Relaxed structures from a DFT study of Tc on Hf's site in HfO2 (P21/c)

They can include metastable forms and reference structures, such as a clean host or a free molecule. Learned potentials proposed many of the starting structures, and made any amorphous part.

A periodic cell (Hf47O96Tc, charge -2, net moment 1 μB), relaxed in HSE06:
144
Lattice="-4.2489 10.3633 -5.2169 4.2489 10.3633 5.2169 11.0918 -5.1816 -5.2374" pbc="T T T"
Hf 7.756 5.404 -8.9
O 6.117 6.52 -7.96
O 6.639 3.85 -7.736
O 6.645 9.032 -7.732
O 8.468 0.839 -7.041
O 3.354 6.043 -7.027
O 8.415 6.079 -7.045
O 8.478 11.248 -7.045
Hf 5.089 4.971 -6.755
Hf 5.086 10.156 -6.764
Hf 7.369 2.409 -6.316
Hf 7.306 7.548 -6.322
Hf 2.184 7.559 -6.313
O -1.187 8.615 -6.052
O 9.023 -1.735 -6.039
O 9.04 3.445 -6.048
O 3.906 3.463 -6.031
O 3.91 8.639 -6.049
O 9.019 8.653 -6.029
O 10.848 1.233 -5.352
O 5.732 11.629 -5.35
O 10.845 11.622 -5.353
O 10.854 -3.927 -5.344
O 5.736 1.261 -5.342
O 0.627 6.427 -5.333
O 5.723 6.442 -5.34
O 10.868 6.455 -5.279
O 0.613 11.616 -5.348
O 6.212 3.934 -5.116
O 1.105 9.109 -5.146
O 6.204 9.128 -5.115
O 8.05 1.723 -4.431
O 2.928 6.914 -4.425
O 8.022 6.927 -4.408
O -2.172 12.09 -4.425
O 2.93 12.078 -4.432
O 8.043 12.086 -4.433
Hf 9.771 2.864 -4.199
Hf 9.78 7.953 -4.159
Hf 9.763 -2.378 -4.147
Hf 4.659 2.807 -4.148
Hf -0.447 7.987 -4.119
Hf 4.647 8.002 -4.147
Hf -0.462 13.191 -4.135
Hf 4.635 13.158 -4.14
Hf 9.767 13.171 -4.149
Hf 6.874 0.229 -3.722
Hf 11.98 0.232 -3.722
Hf 1.754 5.405 -3.69
Hf 6.871 5.405 -3.709
Hf 11.968 5.375 -3.73
Hf 1.713 10.566 -3.669
Hf 6.884 10.576 -3.707
Hf 11.984 10.574 -3.718
Hf 6.862 15.757 -3.695
O -1.66 9.454 -3.515
O 8.589 -0.865 -3.436
O 3.476 4.32 -3.431
O 8.575 4.322 -3.409
O 3.506 9.523 -3.441
O 8.598 9.501 -3.426
O 3.474 14.675 -3.417
O 8.574 14.665 -3.42
O 10.422 11.695 -2.751
O 0.223 11.79 -2.755
O 5.305 1.334 -2.735
O 10.422 1.349 -2.746
O 0.163 6.493 -2.719
O 5.299 6.525 -2.733
O 10.406 6.509 -2.707
O 5.319 11.701 -2.732
O 5.298 16.882 -2.726
O 0.823 8.974 -2.582
O 5.79 -1.336 -2.522
O 0.674 3.843 -2.498
O 5.776 3.848 -2.505
O 10.878 3.87 -2.471
O 5.797 9.029 -2.502
O 10.903 9.014 -2.517
O 0.673 14.244 -2.489
O 5.775 14.21 -2.493
O 2.502 0.866 -1.809
O 7.612 0.872 -1.826
O 2.494 6.065 -1.821
O 7.601 6.053 -1.808
O 12.733 6.053 -1.825
O 2.522 11.24 -1.823
O 7.621 11.235 -1.812
O 2.501 16.413 -1.812
Tc -0.889 10.202 -1.745
Hf 4.221 -0.223 -1.532
Hf -0.893 4.96 -1.522
Hf 4.204 4.981 -1.538
Hf 9.323 4.967 -1.524
Hf 4.215 10.145 -1.54
Hf 9.349 10.155 -1.546
Hf -0.897 15.327 -1.518
Hf 4.203 15.314 -1.518
Hf 1.326 2.371 -1.085
Hf 6.432 2.367 -1.088
Hf 11.541 2.381 -1.108
Hf 11.553 7.545 -1.104
Hf 1.282 7.606 -1.085
Hf 6.441 7.563 -1.091
Hf 1.28 12.682 -1.078
Hf 6.442 12.738 -1.092
Hf 1.331 17.923 -1.083
O 3.038 3.472 -0.821
O 8.144 3.462 -0.806
O 13.259 3.47 -0.815
O 3.063 8.637 -0.812
O 8.165 8.644 -0.817
O 3.027 13.817 -0.803
O 4.885 6.435 -0.121
O 9.979 6.438 -0.112
O 4.884 11.613 -0.123
O 0.241 3.916 0.115
O 5.35 3.929 0.106
O 10.452 3.925 0.118
O 5.364 9.105 0.11
O 10.473 9.109 0.092
O 0.24 14.292 0.113
O 5.35 14.282 0.11
O 0.231 19.464 0.11
O 0.38 8.982 0.253
O 2.113 6.854 0.786
O 7.185 6.908 0.802
O 12.285 6.898 0.792
O 2.107 12.035 0.789
O 7.182 12.09 0.8
O 2.076 17.242 0.792
Hf 3.78 7.987 1.076
Hf 8.904 7.992 1.072
Hf 3.776 13.161 1.073
Hf 6.001 5.397 1.525
Hf 6.006 10.577 1.518
O 2.599 4.306 1.817
O 2.632 9.486 1.82
O 7.732 9.503 1.786
O 2.604 14.653 1.807
O 4.445 6.528 2.495
O 4.446 11.697 2.496
O 4.938 9.035 2.723
Hf 3.356 10.144 3.696

A periodic cell (Hf47O96Tc, charge -2, net moment 1 μB), relaxed in HSE06:
144
Lattice="-4.2489 10.3633 -5.2169 4.2489 10.3633 5.2169 11.0918 -5.1816 -5.2374" pbc="T T T"
Hf 7.759 5.403 -8.908
O 6.121 6.518 -7.967
O 6.642 3.848 -7.744
O 6.648 9.03 -7.74
O 8.418 6.078 -7.053
O 8.482 11.246 -7.053
O 8.471 0.837 -7.048
O 3.358 6.041 -7.034
Hf 5.093 4.97 -6.762
Hf 5.089 10.154 -6.771
Hf 7.373 2.408 -6.323
Hf 7.31 7.547 -6.329
Hf 2.187 7.558 -6.32
O 9.044 3.444 -6.055
O -1.183 8.613 -6.059
O 3.914 8.638 -6.056
O 9.026 -1.736 -6.046
O 3.91 3.461 -6.038
O 9.022 8.651 -6.036
O 10.858 -3.929 -5.351
O 10.852 1.231 -5.359
O 0.617 11.615 -5.355
O 5.736 11.628 -5.358
O 10.848 11.62 -5.36
O 5.74 1.259 -5.35
O 0.631 6.425 -5.34
O 5.727 6.44 -5.347
O 10.872 6.453 -5.286
O 1.108 9.108 -5.153
O 6.216 3.933 -5.124
O 6.207 9.126 -5.122
O 8.054 1.721 -4.439
O 2.931 6.912 -4.433
O 8.025 6.926 -4.415
O -2.168 12.088 -4.432
O 2.933 12.076 -4.439
O 8.047 12.084 -4.44
Hf 9.766 -2.38 -4.154
Hf 4.663 2.805 -4.155
Hf 9.774 2.863 -4.207
Hf 4.651 8 -4.154
Hf 9.783 7.952 -4.166
Hf 9.77 13.17 -4.156
Hf -0.443 7.985 -4.126
Hf -0.459 13.19 -4.142
Hf 4.638 13.156 -4.147
Hf 6.878 0.227 -3.729
Hf 11.984 0.231 -3.729
Hf 1.757 5.404 -3.697
Hf 6.874 5.404 -3.716
Hf 11.972 5.374 -3.737
Hf 1.717 10.565 -3.676
Hf 6.887 10.574 -3.714
Hf 11.988 10.572 -3.725
Hf 6.866 15.755 -3.702
O -1.657 9.453 -3.522
O 8.593 -0.867 -3.443
O 3.48 4.318 -3.438
O 8.579 4.32 -3.416
O 3.509 9.522 -3.448
O 8.602 9.5 -3.433
O 3.477 14.674 -3.424
O 8.578 14.664 -3.428
O 10.425 1.348 -2.753
O 10.426 11.693 -2.758
O 0.227 11.788 -2.762
O 5.309 1.333 -2.743
O 0.167 6.492 -2.726
O 5.303 6.524 -2.74
O 10.409 6.508 -2.714
O 5.323 11.7 -2.74
O 5.302 16.88 -2.733
O 0.827 8.972 -2.59
O 5.793 -1.337 -2.529
O 0.677 3.841 -2.505
O 5.78 3.847 -2.513
O 10.882 3.868 -2.479
O 5.801 9.027 -2.51
O 10.907 9.013 -2.524
O 0.677 14.242 -2.496
O 5.778 14.208 -2.501
O 2.506 0.864 -1.817
O 7.616 0.871 -1.833
O 2.497 6.063 -1.828
O 7.604 6.051 -1.815
O 12.737 6.052 -1.833
Tc -0.886 10.2 -1.752
O 2.526 11.239 -1.83
O 7.625 11.234 -1.819
O 2.504 16.411 -1.819
Hf 9.352 10.154 -1.553
Hf 4.225 -0.225 -1.539
Hf -0.889 4.958 -1.529
Hf 4.208 4.98 -1.546
Hf 9.326 4.965 -1.531
Hf 4.218 10.143 -1.547
Hf -0.894 15.325 -1.525
Hf 4.207 15.312 -1.525
Hf 1.33 2.37 -1.092
Hf 6.436 2.366 -1.095
Hf 11.545 2.379 -1.115
Hf 11.557 7.543 -1.111
Hf 1.285 7.604 -1.092
Hf 6.444 7.561 -1.099
Hf 1.284 12.68 -1.086
Hf 6.445 12.737 -1.099
Hf 1.334 17.921 -1.09
O 3.041 3.471 -0.828
O 8.148 3.461 -0.813
O 13.262 3.468 -0.822
O 3.067 8.635 -0.819
O 8.169 8.643 -0.824
O 3.031 13.816 -0.81
O 4.888 6.434 -0.128
O 9.983 6.437 -0.12
O 4.887 11.611 -0.13
O 0.244 3.914 0.108
O 5.354 3.927 0.099
O 10.456 3.924 0.111
O 5.368 9.104 0.103
O 10.477 9.108 0.084
O 0.244 14.291 0.105
O 5.354 14.281 0.103
O 0.234 19.462 0.103
O 0.383 8.98 0.246
O 2.117 6.852 0.779
O 7.189 6.907 0.794
O 12.289 6.897 0.785
O 2.111 12.034 0.782
O 7.186 12.088 0.793
O 2.079 17.24 0.785
Hf 3.783 7.985 1.069
Hf 8.908 7.99 1.065
Hf 3.78 13.16 1.066
Hf 6.005 5.396 1.517
Hf 6.009 10.576 1.511
O 2.603 4.304 1.81
O 2.636 9.485 1.813
O 7.735 9.501 1.779
O 2.608 14.651 1.8
O 4.448 6.526 2.488
O 4.449 11.695 2.488
O 4.942 9.033 2.716
Hf 3.359 10.142 3.689

A periodic cell (Hf47O96Tc, charge -3, net moment 2 μB), relaxed in HSE06:
144
Lattice="-4.2489 10.3633 -5.2169 4.2489 10.3633 5.2169 11.0918 -5.1816 -5.2374" pbc="T T T"
Tc 7.943 5.599 -8.536
O 6.159 6.477 -7.991
O 6.654 8.998 -7.794
O 6.685 3.874 -7.717
O 8.468 0.869 -7.048
O 3.377 6.058 -7.025
O 8.473 11.209 -7.013
Hf 5.11 4.951 -6.751
Hf 5.106 10.121 -6.769
Hf 9.841 5.189 -6.706
Hf 7.316 7.426 -6.48
Hf 7.317 2.39 -6.319
Hf 2.19 7.556 -6.29
O 8.973 -1.677 -6.038
O 3.916 3.468 -6.025
O 9.034 3.451 -6.009
O 3.91 8.636 -6.031
O 8.982 8.554 -6.047
O -1.218 8.657 -5.995
O 10.741 -3.789 -5.522
O 10.842 1.26 -5.351
O 5.791 6.476 -5.368
O 10.832 11.599 -5.354
O 5.745 1.268 -5.348
O 8.445 6.113 -5.304
O 0.613 6.446 -5.321
O 10.927 6.452 -5.306
O 0.595 11.608 -5.311
O 5.747 11.609 -5.34
O 6.228 9.126 -5.166
O 6.216 3.944 -5.116
O 1.083 9.098 -5.091
O 8.051 1.713 -4.42
O 2.954 6.892 -4.427
O -2.235 12.121 -4.365
O 2.893 12.079 -4.388
O 8.045 12.146 -4.412
Hf 9.785 -2.401 -4.216
Hf 4.704 7.991 -4.157
Hf 9.82 13.247 -4.173
Hf 4.675 2.824 -4.131
Hf 9.791 2.804 -4.126
Hf 9.509 7.828 -4.125
Hf -0.51 8.014 -4.092
Hf 4.632 13.136 -4.125
Hf -0.465 13.185 -4.113
Hf 6.888 0.208 -3.701
Hf 11.995 0.219 -3.724
Hf 1.761 5.417 -3.684
Hf 11.993 5.387 -3.713
Hf 6.996 5.456 -3.711
Hf 11.939 10.542 -3.732
Hf 6.914 10.58 -3.743
Hf 6.879 15.762 -3.688
Hf 1.71 10.55 -3.638
O 8.725 9.673 -3.534
O 8.588 -0.891 -3.429
O 3.453 4.294 -3.407
O 8.603 4.268 -3.356
O 7.679 7.369 -3.363
O 3.454 9.476 -3.425
O 3.49 14.695 -3.447
O 8.586 14.673 -3.395
O -1.72 9.48 -3.314
O 5.264 6.477 -2.762
O 5.309 1.321 -2.723
O 10.428 1.307 -2.74
O 0.169 6.522 -2.722
O 10.368 6.452 -2.721
O 0.135 11.715 -2.682
O 5.321 11.696 -2.74
O 10.44 11.74 -2.74
O 5.312 16.885 -2.723
O 5.783 -1.342 -2.488
O 0.655 3.841 -2.504
O 5.776 3.819 -2.514
O 10.902 3.82 -2.471
O 0.638 9.045 -2.488
O 10.885 8.994 -2.506
O 5.764 9.059 -2.547
O 0.676 14.217 -2.502
O 5.778 14.213 -2.487
O 7.607 0.832 -1.799
O 2.51 0.871 -1.817
O 2.483 6.068 -1.807
O 12.715 6.064 -1.842
O 2.504 11.247 -1.81
O 7.614 11.216 -1.817
O 2.513 16.434 -1.839
O 7.485 5.741 -1.574
Hf 9.366 10.177 -1.571
Hf 4.212 -0.219 -1.52
Hf 9.328 4.911 -1.473
Hf -0.908 4.973 -1.533
Hf 4.23 4.978 -1.536
Hf 4.227 10.14 -1.55
Hf -0.898 15.291 -1.486
Hf 4.209 15.342 -1.529
Hf 6.562 7.52 -1.259
Hf 1.305 2.35 -1.098
Hf 6.435 2.357 -1.083
Hf 11.568 2.371 -1.079
Hf 11.535 7.545 -1.116
Hf 1.279 7.615 -1.083
Hf 1.307 12.739 -1.057
Hf 6.453 12.738 -1.1
Hf 1.294 17.949 -1.084
O 8.22 8.637 -0.863
O 8.209 3.319 -0.816
O 3.033 3.466 -0.778
O 13.206 3.528 -0.807
O 3.03 8.66 -0.81
O 3.045 13.84 -0.809
O 4.894 6.454 -0.151
O 9.98 6.436 -0.112
O 4.889 11.633 -0.15
O 5.376 9.119 0.045
O 0.185 19.409 -0.031
O 5.355 3.925 0.108
O 10.447 3.926 0.138
O 0.242 3.957 0.084
O 10.473 9.116 0.112
O 0.216 14.277 0.1
O 5.365 14.3 0.109
O 0.271 9.057 0.209
O 2.086 6.892 0.8
O 12.288 6.896 0.78
O 7.183 6.958 0.775
O 2.118 12.064 0.801
O 7.201 12.084 0.784
O 2.048 17.248 0.8
Hf 3.818 7.987 1.042
Hf 8.906 7.994 1.07
Hf 3.799 13.176 1.072
Hf 6.023 5.438 1.485
Hf 6.018 10.568 1.477
O 2.606 4.307 1.832
O 2.633 9.483 1.806
O 7.747 9.504 1.79
O 2.598 14.67 1.796
O 4.481 11.685 2.432
O 4.434 6.513 2.487
O 4.964 9.028 2.65
Hf 3.384 10.157 3.69

A periodic cell (Hf47O96Tc, charge -4, net moment 1 μB), relaxed in HSE06:
144
Lattice="-4.2489 10.3633 -5.2169 4.2489 10.3633 5.2169 11.0918 -5.1816 -5.2374" pbc="T T T"
Hf 7.961 5.334 -8.817
O 6.126 6.52 -7.953
O 6.651 3.832 -7.746
O 6.666 9.025 -7.738
O 8.451 0.816 -7.027
O 3.354 6.026 -7.022
O 8.47 11.229 -7.024
O 8.38 5.973 -6.925
Hf 5.113 4.981 -6.779
Hf 5.096 10.141 -6.776
Hf 7.359 2.393 -6.321
Hf 7.312 7.522 -6.329
Hf 2.18 7.558 -6.321
O -1.087 8.425 -6.245
O 9.029 -1.743 -6.059
O 9.05 3.399 -6.061
O 3.929 8.616 -6.064
O 9.037 8.621 -6.056
O 3.926 3.453 -6.043
O 10.815 -3.894 -5.4
O 5.734 11.621 -5.351
O 10.84 1.243 -5.348
O 5.739 1.258 -5.344
O 0.632 6.412 -5.316
O 5.723 6.439 -5.332
O 0.618 11.628 -5.347
O 10.839 11.62 -5.348
O 10.9 6.5 -5.231
O 1.16 9.099 -5.179
O 6.223 3.935 -5.121
O 6.215 9.121 -5.122
O 8.04 1.739 -4.413
O 2.931 6.916 -4.419
O 8.008 6.958 -4.375
O 2.921 12.087 -4.421
O 8.041 12.103 -4.42
O -2.281 12.241 -4.335
Hf 9.797 -2.409 -4.157
Hf 9.779 2.858 -4.197
Hf 9.791 7.948 -4.162
Hf -0.444 7.99 -4.153
O -1.317 9.785 -4.17
Hf 9.788 13.19 -4.158
Hf 4.666 2.81 -4.147
Hf 4.651 7.999 -4.149
Hf -0.475 13.177 -4.128
Hf 4.639 13.157 -4.145
Hf 6.873 0.219 -3.713
Hf 11.984 0.235 -3.72
Hf 1.753 5.409 -3.681
Hf 6.875 5.406 -3.708
Hf 11.964 5.385 -3.73
Hf 1.695 10.561 -3.692
Hf 6.89 10.576 -3.712
Hf 11.98 10.584 -3.723
Hf 6.858 15.763 -3.691
O 3.511 9.53 -3.454
O 8.606 -0.865 -3.448
O 3.487 4.33 -3.43
O 8.591 4.339 -3.423
O 8.615 9.525 -3.44
O 3.488 14.69 -3.437
O 8.583 14.675 -3.434
O 0.176 11.727 -2.754
O 10.419 11.697 -2.751
O 5.298 1.333 -2.727
O 10.42 1.351 -2.743
O 0.17 6.482 -2.704
O 5.302 6.525 -2.731
O 10.394 6.51 -2.692
O 5.321 11.7 -2.739
O 5.281 16.877 -2.71
O 0.833 8.956 -2.617
O 5.792 -1.337 -2.528
O 0.677 3.838 -2.5
O 5.788 3.848 -2.509
O 10.885 3.865 -2.476
O 5.805 9.028 -2.508
O 10.921 9.016 -2.533
O 0.667 14.194 -2.498
O 5.78 14.201 -2.497
Tc -1.044 9.977 -2.101
O 2.466 0.828 -1.759
O 7.612 0.853 -1.814
O 7.591 6.031 -1.786
O 12.719 6.041 -1.819
O 2.49 6.058 -1.801
O 2.495 11.217 -1.822
O 7.615 11.218 -1.797
O 2.436 16.313 -1.761
Hf 4.188 -0.247 -1.495
Hf -0.891 4.964 -1.524
Hf 4.206 4.973 -1.529
Hf 9.329 4.967 -1.519
Hf 4.213 10.145 -1.548
Hf 9.354 10.146 -1.548
Hf -0.887 15.327 -1.521
Hf 4.2 15.307 -1.519
Hf 1.302 2.375 -1.07
Hf 6.428 2.361 -1.093
Hf 11.547 2.38 -1.103
Hf 11.552 7.548 -1.094
Hf 1.262 7.614 -1.085
Hf 6.437 7.56 -1.082
Hf 1.271 12.669 -1.075
Hf 6.45 12.742 -1.094
Hf 1.333 17.929 -1.104
O 3.051 3.444 -0.83
O 8.157 3.442 -0.821
O 13.272 3.464 -0.824
O 3.064 8.63 -0.825
O 8.177 8.623 -0.826
O 3.047 13.779 -0.823
O 4.873 6.434 -0.119
O 9.971 6.432 -0.1
O 4.889 11.613 -0.136
O 0.24 3.949 0.102
O 5.353 3.931 0.105
O 10.46 3.925 0.116
O 5.369 9.112 0.103
O 10.489 9.111 0.083
O 0.252 14.312 0.103
O 5.36 14.283 0.107
O 0.255 19.467 0.105
O 0.356 9.014 0.228
O 2.09 6.887 0.8
O 7.165 6.93 0.837
O 12.281 6.911 0.803
O 2.126 12.041 0.797
O 7.173 12.118 0.818
O 2.028 17.344 0.844
Hf 3.78 7.996 1.073
Hf 8.903 8.003 1.083
Hf 3.785 13.162 1.068
Hf 5.991 5.392 1.53
Hf 6.009 10.581 1.515
O 2.638 4.364 1.792
O 2.635 9.501 1.808
O 7.752 9.556 1.759
O 2.624 14.694 1.771
O 4.425 6.53 2.503
O 4.449 11.697 2.476
O 4.936 9.035 2.717
Hf 3.366 10.161 3.703

A periodic cell (Hf47O96Tc, charge -4, net moment 1 μB), relaxed in HSE06:
144
Lattice="-4.2489 10.3633 -5.2169 4.2489 10.3633 5.2169 11.0918 -5.1816 -5.2374" pbc="T T T"
Tc 7.853 5.571 -8.45
O 5.987 6.517 -8.013
O 6.663 9.006 -7.786
O 6.672 3.856 -7.735
O 8.467 0.872 -7.05
O 3.35 6.038 -7.012
O 8.471 11.21 -7.009
Hf 5.132 4.977 -6.76
Hf 5.114 10.112 -6.759
Hf 9.88 5.162 -6.707
Hf 7.375 7.323 -6.58
Hf 7.311 2.387 -6.322
Hf 2.188 7.551 -6.285
O 8.967 -1.672 -6.053
O 8.993 8.534 -6.075
O 9.033 3.443 -6.019
O 3.923 3.471 -6.029
O -1.211 8.646 -6.012
O 3.905 8.63 -6.035
O 10.726 -3.79 -5.527
O 5.745 1.268 -5.352
O 5.817 6.479 -5.366
O 10.83 11.596 -5.355
O 10.84 1.26 -5.348
O 0.617 6.438 -5.323
O 10.949 6.449 -5.315
O 0.609 11.607 -5.32
O 5.743 11.636 -5.346
O 8.486 6.132 -5.243
O 6.227 3.945 -5.122
O 1.085 9.1 -5.085
O 6.183 9.176 -5.128
O 8.048 1.713 -4.423
O 2.955 6.897 -4.423
O -2.219 12.125 -4.401
O 2.899 12.081 -4.387
O 8.041 12.147 -4.417
Hf 9.785 -2.397 -4.209
Hf 4.717 7.997 -4.163
Hf 9.811 13.244 -4.179
Hf 4.677 2.833 -4.139
Hf 9.787 2.802 -4.124
Hf 9.477 7.815 -4.147
Hf -0.521 8.046 -4.08
Hf 4.634 13.141 -4.125
Hf -0.503 13.158 -4.129
Hf 6.889 0.207 -3.696
Hf 11.99 0.212 -3.719
Hf 1.759 5.423 -3.684
Hf 11.992 5.397 -3.716
Hf 6.999 5.468 -3.714
Hf 11.936 10.544 -3.733
Hf 6.904 10.586 -3.743
Hf 6.882 15.769 -3.688
Hf 1.714 10.555 -3.636
O 8.717 9.669 -3.541
O 8.587 -0.885 -3.426
O 3.457 4.304 -3.415
O 8.596 4.259 -3.351
O -1.628 9.55 -3.354
O 3.458 9.478 -3.421
O 3.486 14.699 -3.448
O 8.576 14.67 -3.403
O 7.667 7.376 -3.32
O 5.263 6.478 -2.763
O 5.31 1.324 -2.727
O 10.425 1.311 -2.739
O 0.17 6.534 -2.718
O 10.365 6.458 -2.73
O 0.155 11.724 -2.681
O 5.321 11.699 -2.739
O 10.434 11.737 -2.742
O 5.303 16.887 -2.727
O 5.781 -1.342 -2.485
O 0.655 3.845 -2.503
O 5.778 3.819 -2.521
O 10.9 3.824 -2.473
O 10.89 9.01 -2.499
O 0.667 9.051 -2.464
O 5.762 9.06 -2.53
O 0.675 14.225 -2.498
O 5.772 14.213 -2.489
O 7.609 0.833 -1.796
O 2.514 0.867 -1.828
O 2.485 6.068 -1.804
O 12.706 6.064 -1.842
O 7.614 11.219 -1.813
O 2.514 11.254 -1.807
O 2.505 16.427 -1.831
O 7.476 5.73 -1.564
Hf 9.364 10.176 -1.574
Hf 4.212 -0.219 -1.518
Hf 9.325 4.914 -1.473
Hf -0.906 4.972 -1.534
Hf 4.237 4.979 -1.539
Hf 4.228 10.141 -1.546
Hf -0.901 15.283 -1.488
Hf 4.21 15.346 -1.528
Hf 6.566 7.519 -1.259
Hf 1.317 2.338 -1.067
Hf 6.435 2.359 -1.083
Hf 11.564 2.373 -1.085
Hf 1.284 7.609 -1.078
Hf 11.53 7.553 -1.12
Hf 1.311 12.748 -1.062
Hf 6.462 12.748 -1.1
Hf 1.294 17.951 -1.081
O 8.216 8.642 -0.858
O 8.209 3.322 -0.813
O 3.041 3.47 -0.801
O 13.205 3.528 -0.814
O 3.032 8.66 -0.805
O 3.054 13.841 -0.808
O 9.965 6.442 -0.12
O 4.889 6.454 -0.149
O 4.894 11.636 -0.149
O 0.18 19.412 -0.027
O 5.355 3.924 0.103
O 10.447 3.937 0.136
O 0.24 3.962 0.083
O 5.374 9.121 0.054
O 10.467 9.12 0.115
O 0.217 14.277 0.102
O 5.371 14.299 0.11
O 0.258 9.063 0.209
O 2.081 6.9 0.808
O 12.261 6.913 0.773
O 7.177 6.959 0.781
O 2.124 12.073 0.808
O 7.205 12.09 0.784
O 2.036 17.271 0.81
Hf 3.818 7.99 1.047
Hf 8.902 7.994 1.071
Hf 3.807 13.179 1.078
Hf 6.012 5.429 1.486
Hf 6.02 10.574 1.477
O 2.612 4.322 1.822
O 2.631 9.488 1.803
O 7.749 9.507 1.786
O 2.603 14.682 1.787
O 4.481 11.683 2.432
O 4.433 6.519 2.488
O 4.962 9.031 2.654
Hf 3.382 10.164 3.691
